Relaxed crystal structures

CaNiOsSi2 (I-4m2), relaxed in r2SCAN+rVV10:
{"group": "I-4m2", "cell": {"a": 3.964, "c": 10.1}, "sites": [["Ca", "2a", 0, 0, 0], ["Ni", "2c", 0, 0.5, 0.25], ["Os", "2d", 0, 0.5, 0.75], ["Si", "4e", 0, 0, 0.3738]]}

CaSiBr (P-6m2), relaxed in r2SCAN+rVV10:
{"group": "P-6m2", "cell": {"a": 4.043, "c": 11.635}, "sites": [["Ca", "2g", 0, 0, 0.1925], ["Si", "1c", "1/3", "2/3", 0], ["Si", "1e", "2/3", "1/3", 0], ["Br", "2h", "1/3", "2/3", 0.3359]]}

Ca2Si2I (R-3m), relaxed in r2SCAN+rVV10:
{"group": "R-3m", "cell": {"a": 4.127, "c": 25.42}, "sites": [["I", "3a", 0, 0, 0], ["Ca", "6c", 0, 0, 0.4226], ["Si", "6c", 0, 0, 0.1752]]}

Ca2AlSiI (R3m), relaxed in r2SCAN+rVV10:
{"group": "R3m", "cell": {"a": 4.18, "c": 26.43}, "sites": [["I", "3a", 0, 0, 0], ["Ca", "3a", 0, 0, 0.4184], ["Ca", "3a", 0, 0, 0.58], ["Al", "3a", 0, 0, 0.1768], ["Si", "3a", 0, 0, 0.8171]]}

Ca2ZnSiI (R3m), relaxed in r2SCAN+rVV10:
{"group": "R3m", "cell": {"a": 4.188, "c": 25.303}, "sites": [["I", "3a", 0, 0, 0], ["Ca", "3a", 0, 0, 0.4226], ["Ca", "3a", 0, 0, 0.5764], ["Zn", "3a", 0, 0, 0.1714], ["Si", "3a", 0, 0, 0.8285]]}

Ca2Si2Br (R-3m), relaxed in r2SCAN+rVV10:
{"group": "R-3m", "cell": {"a": 4.051, "c": 24.341}, "sites": [["Br", "3a", 0, 0, 0], ["Ca", "6c", 0, 0, 0.4176], ["Si", "6c", 0, 0, 0.1765]]}

Ca2GaSiI (R3m), relaxed in r2SCAN+rVV10:
{"group": "R3m", "cell": {"a": 4.139, "c": 26.23}, "sites": [["I", "3a", 0, 0, 0], ["Ca", "3a", 0, 0, 0.4198], ["Ca", "3a", 0, 0, 0.579], ["Ga", "3a", 0, 0, 0.1816], ["Si", "3a", 0, 0, 0.8181]]}

Ca2PtSiI (R3m), relaxed in r2SCAN:
{"group": "R3m", "cell": {"a": 4.21, "c": 25.652}, "sites": [["I", "3a", 0, 0, 0], ["Ca", "3a", 0, 0, 0.4266], ["Ca", "3a", 0, 0, 0.5734], ["Pt", "3a", 0, 0, 0.1686], ["Si", "3a", 0, 0, 0.8318]]}

Ca2PdSiI (R3m), relaxed in r2SCAN:
{"group": "R3m", "cell": {"a": 4.233, "c": 25.567}, "sites": [["I", "3a", 0, 0, 0], ["Ca", "3a", 0, 0, 0.4258], ["Ca", "3a", 0, 0, 0.5729], ["Pd", "3a", 0, 0, 0.1686], ["Si", "3a", 0, 0, 0.8308]]}

Ca2IrSiI (R3m), relaxed in r2SCAN:
{"group": "R3m", "cell": {"a": 4.147, "c": 25.951}, "sites": [["I", "3a", 0, 0, 0], ["Ca", "3a", 0, 0, 0.4271], ["Ca", "3a", 0, 0, 0.5742], ["Ir", "3a", 0, 0, 0.1678], ["Si", "3a", 0, 0, 0.8334]]}

Ca2OsSiI (R3m), relaxed in r2SCAN:
{"group": "R3m", "cell": {"a": 4.109, "c": 26.442}, "sites": [["I", "3a", 0, 0, 0], ["Ca", "3a", 0, 0, 0.4258], ["Ca", "3a", 0, 0, 0.5757], ["Os", "3a", 0, 0, 0.1675], ["Si", "3a", 0, 0, 0.8335]]}

Ca2IrSiCl (R3m), relaxed in r2SCAN+rVV10:
{"group": "R3m", "cell": {"a": 4.058, "c": 23.807}, "sites": [["Cl", "3a", 0, 0, 0], ["Ca", "3a", 0, 0, 0.4183], ["Ca", "3a", 0, 0, 0.5833], ["Ir", "3a", 0, 0, 0.1694], ["Si", "3a", 0, 0, 0.8327]]}

Ca2AuSiI (R3m), relaxed in r2SCAN:
{"group": "R3m", "cell": {"a": 4.348, "c": 24.979}, "sites": [["I", "3a", 0, 0, 0], ["Ca", "3a", 0, 0, 0.4262], ["Ca", "3a", 0, 0, 0.5722], ["Au", "3a", 0, 0, 0.169], ["Si", "3a", 0, 0, 0.8299]]}
